Relaxed structures from a DFT study of F on O's site in amorphous In-Ga-Zn oxide (In:Ga:Zn = 3:2:1)

They can include metastable forms and reference structures, such as a clean host or a free molecule. Learned potentials proposed many of the starting structures, and made any amorphous part.

A periodic cell (FGa24In36O101Zn12, charge +1), relaxed in r2SCAN:
174
Lattice="13.0886 0 0 0 13.0886 0 0 0 13.0886" pbc="T T T"
O 8.317 9.925 0.039
O 2.828 0.66 0.072
O 5.129 2.918 0.127
O 3.05 10.835 0.19
Ga 7.615 8.245 0.344
O 3.779 5.373 0.403
O 10.629 0.398 0.465
In 12.596 7.317 0.557
O 3.249 8.16 0.623
O 0.097 1.289 0.823
O 10.77 8.312 0.818
O 11.644 5.339 1.051
O 5.481 10.325 1.149
In 7.162 11.522 1.119
O 8.021 4.738 1.177
O 0.471 9.19 1.197
Ga 1.826 1.546 1.347
Ga 8.377 2.856 1.39
O 10.184 3.1 1.426
Zn 4.699 6.87 1.395
O 5.652 0.121 1.502
In 3.716 12.29 1.529
Zn 11.565 1.844 1.781
In 4.241 3.829 1.772
In 0.666 4.71 1.767
O 10.927 10.855 1.813
O 2.164 3.291 1.855
O 7.84 7.593 2.091
Zn 2.132 8.428 2.187
Zn 10.2 12.553 2.28
O 0.78 6.7 2.402
O 5.506 5.412 2.467
Ga 7.278 5.845 2.515
O 2.622 0.618 2.712
In 9.867 8.173 2.722
O 8.376 12.014 2.67
In 12.632 10.178 2.804
In 10.561 4.513 2.856
Zn 4.998 9.626 2.917
O 7.713 2.309 2.996
O 12.467 3.58 3.023
Zn 6.04 1.301 3.076
O 4.092 7.939 3.119
O 11.366 0.654 3.292
O 3.756 11.128 3.305
O 4.639 2.69 3.587
O 10.229 6.331 3.611
O 0.559 11.756 3.743
O 1.245 9.108 3.782
O 11.309 9.081 3.989
O 6.32 10.466 4.124
Ga 12.871 0.237 4.176
O 7.45 5.343 4.276
In 0.727 7.083 4.449
Ga 7.744 12.09 4.407
O 6.075 13.047 4.495
In 3.015 1.556 4.564
O 0.85 1.71 4.718
Ga 0.101 3.432 4.687
O 9.8 3.665 4.717
O 8.774 8.302 4.735
Ga 8.513 2.279 4.82
In 5.776 4.152 4.843
O 1.173 4.918 4.768
Ga 4.029 7.209 4.808
In 2.175 10.758 4.764
O 4.004 5.321 4.863
Ga 4.85 11.675 4.874
O 8.889 0.428 4.954
In 8.978 6.237 5.357
O 3.249 12.74 5.435
In 6.992 9.06 5.471
O 6.809 2.488 5.566
In 10.22 9.641 5.644
O 2.44 7.493 5.679
O 5.587 7.491 5.716
O 8.471 10.927 5.736
O 4.047 10.239 5.822
Ga 2.645 4.679 5.906
O 12.311 0.038 5.966
O 12.851 7.389 6.21
O 2.773 2.865 6.296
O 12.331 3.304 6.309
In 10.271 0.186 6.496
Zn 6.022 1.014 6.544
Ga 10.549 3.731 6.646
O 10.466 5.589 6.649
O 1.011 10.411 6.555
O 9.457 2.238 6.776
O 11.079 11.057 6.874
O 5.769 4.645 6.988
O 5.993 12.194 7.013
In 0.205 1.603 7.149
O 7.865 6.809 7.123
Ga 6.08 6.45 7.191
In 1.306 8.472 7.227
Ga 12.854 11.633 7.16
Ga 11.491 6.981 7.353
O 10.247 8.367 7.392
Zn 3.044 12.516 7.378
O 6.77 9.46 7.516
Zn 5.032 10.348 7.485
O 2.326 5.366 7.575
O 4.188 0.988 7.808
In 7.798 11.392 7.81
O 1.15 12.873 7.801
O 9.157 12.953 8.236
O 11.634 1.063 8.363
O 6.628 1.752 8.435
Ga 6.138 3.594 8.495
Zn 0.783 4.709 8.514
In 8.254 8.22 8.63
In 3.018 2.489 8.654
F 12.202 5.747 8.659
O 12.641 8.272 8.652
In 8.709 2.002 8.76
O 0.885 2.836 8.751
O 10.485 3.711 8.795
O 5.354 6.968 8.786
O 3.872 11.247 8.755
O 2.608 8.399 8.854
In 3.35 6.374 9.042
In 11.1 9.699 8.971
O 9.079 10.186 9.07
O 12.321 11.421 9.086
O 7.826 3.987 9.161
In 5.353 13.086 9.266
O 4.54 3.796 9.428
Ga 9.341 4.881 9.672
O 9.498 6.718 9.676
O 6.804 11.728 9.665
In 10.693 12.695 9.767
Ga 3.183 9.907 9.859
In 0.916 12.534 9.948
O 2.446 0.827 10.024
In 11.722 2.413 9.999
O 1.398 5.71 10.14
In 13.049 7.216 10.355
O 9.787 1.428 10.506
O 7.429 8.648 10.545
O 1.718 10.734 10.599
In 5.788 7.433 10.909
O 12.483 0.554 10.973
O 3.961 6.312 11.007
In 7.975 10.728 11.03
O 4.956 0.981 11.08
O 10.865 9.03 11.053
O 4.365 9.229 11.117
Ga 9.981 7.448 11.346
O 9.87 11.69 11.421
O 2.774 3.227 11.457
O 12.35 3.613 11.54
Zn 1.124 4.154 11.499
O 6.485 5.378 11.515
Ga 3.211 1.423 11.566
O 9.536 4.552 11.587
In 4.637 4.319 11.675
O 11.578 6.486 11.686
O 0.918 8.106 11.945
Zn 9.155 0.573 12.252
Ga 11.22 4.755 12.431
In 2.504 6.705 12.41
O 7.414 12.491 12.395
Ga 8.013 5.219 12.461
O 8.648 6.992 12.52
In 1.214 10.169 12.566
O 12.621 11.385 12.597
Ga 12.285 0.092 12.78
In 6.139 1.128 12.761
O 7.977 2.054 12.924
O 0.891 5.519 12.949
In 10.715 10.293 12.892
Ga 4.381 9.495 12.968
O 5.834 7.909 13.065

A periodic cell (FGa24In36O101Zn12, charge +1), relaxed in HSE06:
174
Lattice="13.0886 0 0 0 13.0886 0 0 0 13.0886" pbc="T T T"
O 8.309 9.924 0.033
O 2.823 0.67 0.067
O 5.132 2.922 0.105
O 3.038 10.832 0.21
Ga 7.608 8.249 0.344
O 3.78 5.375 0.384
O 10.622 0.39 0.467
In 12.604 7.324 0.568
O 3.251 8.159 0.628
O 0.092 1.264 0.834
O 10.784 8.312 0.84
O 11.659 5.345 1.054
O 5.486 10.314 1.144
In 7.148 11.522 1.106
O 8.016 4.735 1.171
O 0.474 9.185 1.207
Ga 1.822 1.556 1.336
Ga 8.385 2.863 1.385
Zn 4.699 6.874 1.385
O 5.636 0.116 1.483
O 10.189 3.103 1.453
In 3.7 12.305 1.521
In 4.251 3.835 1.745
Zn 11.549 1.816 1.777
O 2.167 3.304 1.822
In 0.676 4.721 1.76
O 10.968 10.875 1.788
O 7.842 7.586 2.084
Zn 2.128 8.426 2.198
Zn 10.191 12.535 2.289
O 5.511 5.419 2.429
O 0.787 6.69 2.429
Ga 7.28 5.834 2.516
O 2.624 0.633 2.699
In 9.856 8.141 2.721
O 8.358 11.979 2.663
In 12.624 10.167 2.814
In 10.588 4.502 2.873
Zn 4.987 9.641 2.915
O 7.718 2.289 2.977
O 12.496 3.623 3.048
Zn 6.034 1.298 3.066
O 4.087 7.95 3.133
O 11.368 0.641 3.299
O 3.738 11.14 3.296
O 4.646 2.705 3.558
O 10.153 6.3 3.598
O 1.233 9.11 3.796
O 0.527 11.75 3.779
O 11.256 9.1 3.965
O 6.304 10.461 4.143
Ga 12.869 0.251 4.198
O 7.428 5.33 4.28
Ga 7.72 12.067 4.397
In 3.024 1.561 4.546
In 0.781 7.07 4.471
O 6.062 13.036 4.485
O 0.869 1.715 4.705
Ga 0.141 3.434 4.701
O 9.8 3.627 4.702
Ga 8.504 2.257 4.786
O 1.207 4.918 4.818
Ga 4.046 7.231 4.824
O 8.757 8.291 4.755
In 2.161 10.765 4.761
O 8.868 0.411 4.935
In 5.77 4.135 4.862
O 4.043 5.348 4.878
Ga 4.824 11.684 4.859
In 8.938 6.239 5.364
O 3.245 12.756 5.429
O 6.813 2.477 5.55
In 6.992 9.072 5.483
In 10.206 9.632 5.642
O 2.457 7.52 5.7
O 5.595 7.509 5.741
O 8.467 10.922 5.731
O 4.027 10.268 5.822
Ga 2.702 4.675 5.918
O 12.297 0.09 5.992
O 2.903 2.872 6.243
O 12.864 7.393 6.204
O 12.332 3.297 6.298
In 10.243 0.141 6.453
Zn 6.034 1.006 6.551
Ga 10.546 3.714 6.587
O 10.452 5.574 6.612
O 0.999 10.424 6.551
O 9.489 2.208 6.772
O 11.075 11.089 6.796
O 5.801 4.641 7.003
O 6.022 12.192 7.027
O 7.863 6.807 7.148
In 0.157 1.61 7.209
Ga 6.078 6.45 7.205
In 1.289 8.5 7.227
Ga 12.838 11.643 7.151
Ga 11.489 6.962 7.315
O 10.277 8.366 7.387
Zn 3.034 12.526 7.381
O 6.78 9.468 7.517
Zn 5.038 10.371 7.474
O 2.392 5.365 7.585
O 4.206 0.964 7.831
In 7.811 11.385 7.816
O 1.129 12.871 7.809
O 9.182 12.938 8.218
O 6.654 1.74 8.425
O 11.652 1.087 8.451
Ga 6.156 3.578 8.505
Zn 0.811 4.731 8.486
In 3.058 2.476 8.639
F 12.211 5.747 8.608
In 8.248 8.222 8.636
In 8.727 1.998 8.736
O 0.987 2.863 8.667
O 12.654 8.275 8.67
O 10.474 3.703 8.822
O 5.341 6.974 8.79
O 2.59 8.437 8.847
O 3.883 11.252 8.762
In 3.331 6.442 9.041
In 11.105 9.672 8.994
O 9.094 10.165 9.056
O 12.288 11.412 9.063
O 7.833 3.966 9.18
In 5.377 13.075 9.272
O 4.575 3.731 9.454
Ga 9.335 4.876 9.68
O 9.482 6.714 9.683
O 6.833 11.73 9.668
In 10.683 12.686 9.767
Ga 3.172 9.936 9.869
In 0.892 12.549 9.945
O 2.415 0.842 10.028
In 11.638 2.405 10.078
O 1.384 5.726 10.127
In 13.055 7.223 10.364
O 9.747 1.403 10.506
O 7.408 8.654 10.532
O 1.711 10.766 10.612
In 5.778 7.436 10.911
O 12.462 0.534 10.998
O 3.945 6.318 10.995
In 7.98 10.718 11.031
O 4.945 0.935 11.089
O 10.849 9.025 11.062
O 4.341 9.235 11.124
Ga 9.978 7.439 11.344
O 9.867 11.67 11.413
O 2.778 3.23 11.473
O 12.348 3.623 11.547
Zn 1.132 4.171 11.49
O 6.476 5.393 11.52
Ga 3.207 1.424 11.556
O 9.54 4.573 11.602
In 4.632 4.324 11.663
O 11.583 6.499 11.684
O 0.923 8.114 11.947
Zn 9.138 0.553 12.261
Ga 11.23 4.779 12.434
In 2.512 6.715 12.414
O 7.405 12.484 12.396
Ga 8.005 5.234 12.463
O 8.644 7.003 12.519
In 1.212 10.17 12.572
O 12.616 11.363 12.594
Ga 12.279 0.063 12.797
In 6.132 1.129 12.755
O 7.968 2.036 12.943
In 10.716 10.283 12.895
O 0.896 5.543 12.951
Ga 4.371 9.5 12.972
O 5.834 7.915 13.053

A periodic cell (FGa24In36O101Zn12, charge -1), relaxed in r2SCAN:
174
Lattice="13.0886 0 0 0 13.0886 0 0 0 13.0886" pbc="T T T"
O 2.806 0.635 0.066
O 5.076 2.88 0.103
O 8.278 9.937 0.117
O 3.04 10.796 0.142
O 10.598 0.504 0.445
O 3.721 5.332 0.365
Ga 7.582 8.253 0.403
In 12.556 7.384 0.559
O 3.238 8.115 0.583
O 0.088 1.13 0.922
O 11.62 5.394 1.049
O 10.793 8.461 1.023
In 7.149 11.525 1.127
O 8.008 4.729 1.208
O 0.488 9.217 1.195
O 5.424 10.346 1.153
Zn 4.635 6.822 1.343
Ga 1.813 1.463 1.403
Ga 8.379 2.844 1.399
O 5.686 0.117 1.51
O 10.169 3.099 1.503
In 3.776 12.215 1.47
O 11.345 11.274 1.601
In 0.646 4.697 1.688
Zn 11.561 1.84 1.781
O 2.139 3.248 1.792
In 4.199 3.783 1.753
Zn 2.131 8.423 2.148
O 7.754 7.597 2.163
Zn 10.188 12.605 2.303
O 0.834 6.686 2.355
O 5.443 5.381 2.458
Ga 7.214 5.826 2.517
O 2.791 0.552 2.655
O 8.434 11.892 2.675
In 10.559 4.581 2.833
In 9.763 8.189 2.82
In 12.652 10.202 2.806
Zn 4.984 9.545 2.914
O 7.711 2.263 2.991
O 12.454 3.701 3.015
Zn 6.028 1.272 3.118
O 4.066 7.86 3.143
O 3.756 11.079 3.296
O 11.289 0.715 3.363
O 4.625 2.668 3.603
O 10.289 6.378 3.671
O 1.293 9.114 3.774
O 10.988 9.535 3.816
O 0.585 11.775 3.754
Ga 12.869 0.268 4.109
O 0.889 1.758 4.126
O 6.324 10.375 4.094
O 7.401 5.355 4.283
In 0.744 7.063 4.391
Ga 7.808 12.045 4.415
In 2.971 1.5 4.51
O 6.118 12.964 4.497
Ga 0.169 3.388 4.622
O 9.731 3.767 4.717
Ga 8.541 2.266 4.809
Ga 4.033 7.101 4.826
In 2.182 10.79 4.78
Ga 4.861 11.623 4.81
O 8.906 0.408 4.932
In 5.771 4.123 4.87
O 1.104 4.966 4.905
O 8.811 8.236 4.863
O 3.957 5.205 4.959
In 8.995 6.141 5.379
O 6.814 2.452 5.526
In 7.009 9.032 5.503
O 3.296 12.737 5.468
O 2.427 7.329 5.726
O 5.59 7.433 5.729
O 12.565 7.935 5.738
In 10.301 9.63 5.734
O 4.092 10.225 5.821
O 8.449 10.872 5.756
O 12.537 0.244 5.95
Ga 2.568 4.581 6.011
O 2.331 2.711 6.189
O 12.354 3.2 6.21
In 10.408 0.235 6.405
Zn 6.071 1.037 6.572
Ga 10.618 3.692 6.617
O 10.595 5.564 6.635
O 1.057 10.434 6.588
O 11.166 11.295 6.555
O 9.491 2.221 6.674
O 5.864 4.614 7.01
Ga 11.669 6.985 7.049
In 1.307 8.453 7.113
Ga 12.894 11.704 7.13
O 6.026 12.28 7.139
Ga 6.124 6.429 7.224
O 7.917 6.796 7.15
In 0.357 1.703 7.266
Zn 3.084 12.689 7.447
O 10.474 8.363 7.469
O 6.801 9.476 7.544
Zn 5.073 10.411 7.479
O 2.62 4.894 7.829
In 7.883 11.408 7.826
O 4.154 1.19 7.921
O 0.207 6.774 7.944
O 1.181 12.879 7.863
O 9.235 12.987 8.151
O 11.711 1.076 8.361
O 6.711 1.758 8.431
Ga 6.238 3.598 8.547
Zn 0.659 4.94 8.57
In 8.374 8.253 8.615
In 8.797 2.014 8.706
O 10.473 3.621 8.687
O 5.348 6.976 8.774
O 2.638 8.463 8.758
O 3.937 11.319 8.76
In 2.994 2.699 8.932
O 0.776 3.026 8.898
O 9.257 10.19 9.004
O 12.279 11.389 9.011
In 3.318 6.443 9.057
In 5.432 0.022 9.249
O 7.923 4.009 9.166
In 11.306 9.488 9.296
O 4.739 3.778 9.573
Ga 9.478 4.891 9.635
F 11.965 5.402 9.586
O 9.433 6.727 9.739
O 6.933 11.763 9.699
In 10.704 12.7 9.716
Ga 3.225 9.943 9.808
In 11.79 2.447 10.005
In 0.855 12.505 9.994
O 2.348 0.854 10.06
O 1.486 5.858 10.235
In 12.949 7.323 10.185
O 9.818 1.458 10.47
O 7.474 8.655 10.525
O 1.744 10.719 10.546
In 5.833 7.443 10.884
O 12.459 0.574 10.994
O 4.022 6.346 11.012
In 8.11 10.687 11.022
O 4.937 0.902 11.095
O 4.39 9.239 11.075
O 2.79 3.22 11.279
O 10.384 9.174 11.268
Zn 1.111 4.167 11.416
Ga 9.882 7.441 11.409
O 9.88 11.802 11.441
Ga 3.199 1.387 11.573
O 9.606 4.604 11.572
O 6.524 5.4 11.56
O 12.366 3.548 11.662
In 4.676 4.346 11.679
O 11.544 6.667 11.813
O 0.868 8.11 11.922
Zn 9.16 0.626 12.199
In 2.436 6.691 12.302
O 12.634 11.364 12.312
Ga 11.31 4.861 12.377
O 7.44 12.519 12.427
Ga 8.06 5.187 12.472
In 1.203 10.14 12.507
In 6.156 1.125 12.75
O 8.627 6.974 12.651
Ga 12.236 0.021 12.798
O 7.962 2.133 12.889
O 0.854 5.484 12.898
Ga 4.376 9.459 12.936
In 10.702 10.36 12.968
O 5.816 7.928 13.065

A periodic cell (FGa24In36O101Zn12, charge -1), relaxed in HSE06:
174
Lattice="13.0886 0 0 0 13.0886 0 0 0 13.0886" pbc="T T T"
O 2.812 0.642 0.071
O 5.077 2.885 0.089
O 8.254 9.941 0.102
O 3.01 10.786 0.174
O 10.605 0.472 0.443
O 3.726 5.33 0.352
Ga 7.576 8.255 0.397
In 12.551 7.378 0.561
O 3.234 8.109 0.579
O 0.091 1.139 0.903
O 11.639 5.379 1.049
O 10.779 8.428 1.01
O 5.413 10.354 1.147
In 7.131 11.528 1.111
O 8.01 4.728 1.198
O 0.46 9.213 1.198
Zn 4.64 6.824 1.335
Ga 1.812 1.476 1.392
Ga 8.389 2.854 1.401
O 5.664 0.118 1.497
O 10.177 3.093 1.529
In 3.759 12.224 1.47
O 11.262 11.191 1.646
In 4.212 3.79 1.737
In 0.66 4.704 1.689
Zn 11.547 1.804 1.768
O 2.149 3.257 1.784
O 7.762 7.592 2.148
Zn 2.118 8.433 2.13
Zn 10.168 12.582 2.309
O 5.461 5.382 2.427
O 0.839 6.685 2.354
Ga 7.23 5.821 2.519
O 2.768 0.557 2.65
O 8.39 11.902 2.67
In 9.768 8.17 2.808
In 12.641 10.192 2.819
In 10.593 4.559 2.856
Zn 4.98 9.568 2.918
O 7.714 2.262 2.984
O 12.493 3.742 3.047
Zn 6.028 1.273 3.111
O 4.091 7.868 3.142
O 3.744 11.097 3.297
O 11.293 0.687 3.351
O 4.629 2.68 3.59
O 10.196 6.342 3.641
O 1.303 9.125 3.761
O 11.019 9.45 3.839
O 0.553 11.764 3.784
Ga 12.859 0.27 4.132
O 0.88 1.753 4.148
O 6.311 10.386 4.121
O 7.399 5.347 4.288
In 0.795 7.064 4.382
Ga 7.782 12.039 4.413
In 2.968 1.513 4.491
O 6.105 12.97 4.503
Ga 0.212 3.402 4.647
O 9.751 3.726 4.714
Ga 8.542 2.257 4.792
Ga 4.06 7.116 4.824
In 2.171 10.791 4.78
Ga 4.836 11.644 4.806
O 8.893 0.402 4.927
In 5.782 4.117 4.881
O 1.146 4.98 4.912
O 8.794 8.246 4.861
O 3.999 5.225 4.972
In 8.973 6.166 5.385
O 6.823 2.454 5.521
In 7.009 9.046 5.511
O 3.288 12.763 5.459
O 2.454 7.366 5.712
O 5.604 7.451 5.743
O 12.613 7.892 5.725
In 10.282 9.633 5.725
O 4.072 10.263 5.827
O 8.449 10.883 5.757
O 12.502 0.264 5.969
Ga 2.609 4.592 6.013
O 2.369 2.736 6.145
O 12.376 3.222 6.223
In 10.381 0.21 6.389
O 11.168 11.295 6.515
Zn 6.093 1.039 6.582
Ga 10.622 3.689 6.59
O 10.59 5.566 6.601
O 1.042 10.425 6.58
O 9.516 2.203 6.683
O 5.889 4.616 7.022
Ga 11.678 6.98 7.028
In 1.305 8.447 7.101
Ga 12.884 11.7 7.122
Ga 6.121 6.433 7.233
O 7.914 6.802 7.164
O 6.044 12.288 7.164
In 0.331 1.707 7.286
O 10.494 8.364 7.437
Zn 3.088 12.705 7.444
O 6.806 9.488 7.539
Zn 5.074 10.428 7.477
O 2.639 4.946 7.817
In 7.889 11.402 7.837
O 1.171 12.883 7.849
O 4.158 1.187 7.955
O 0.201 6.792 7.951
O 9.252 12.973 8.15
O 11.729 1.092 8.407
O 6.73 1.758 8.434
Ga 6.245 3.593 8.557
Zn 0.69 4.952 8.561
In 8.369 8.249 8.621
In 8.811 2.016 8.699
O 10.469 3.629 8.692
O 5.337 6.979 8.777
O 2.623 8.483 8.754
O 3.936 11.321 8.769
O 0.836 3.028 8.87
In 3.004 2.68 8.963
O 9.26 10.163 8.99
O 12.264 11.386 8.996
In 3.308 6.478 9.06
O 7.926 3.996 9.183
In 5.449 0.017 9.256
In 11.305 9.474 9.296
O 4.747 3.751 9.583
Ga 9.471 4.89 9.641
F 11.991 5.394 9.588
O 9.435 6.727 9.741
O 6.949 11.761 9.704
In 10.707 12.699 9.718
Ga 3.205 9.959 9.814
In 11.761 2.445 10.024
In 0.853 12.512 9.966
O 2.34 0.846 10.076
O 1.489 5.873 10.237
In 12.947 7.32 10.187
O 9.814 1.45 10.463
O 7.445 8.662 10.504
O 1.73 10.741 10.562
In 5.82 7.449 10.887
O 12.461 0.549 10.993
O 4.013 6.352 11.007
In 8.115 10.673 11.015
O 4.944 0.88 11.102
O 4.362 9.249 11.083
O 2.797 3.208 11.278
O 10.37 9.172 11.272
Zn 1.117 4.17 11.408
Ga 9.891 7.435 11.411
O 9.876 11.789 11.423
Ga 3.21 1.376 11.575
O 12.364 3.548 11.647
O 9.606 4.618 11.58
O 6.514 5.408 11.564
In 4.673 4.351 11.673
O 11.548 6.663 11.818
O 0.866 8.106 11.93
Zn 9.154 0.61 12.201
In 2.434 6.691 12.302
Ga 11.317 4.862 12.377
O 12.616 11.346 12.378
O 7.434 12.526 12.433
Ga 8.052 5.2 12.47
In 1.187 10.134 12.512
O 8.611 6.984 12.629
Ga 12.243 0.02 12.788
In 6.157 1.13 12.753
O 7.963 2.117 12.91
O 0.869 5.475 12.9
Ga 4.358 9.464 12.94
In 10.694 10.344 12.97
O 5.812 7.94 13.056
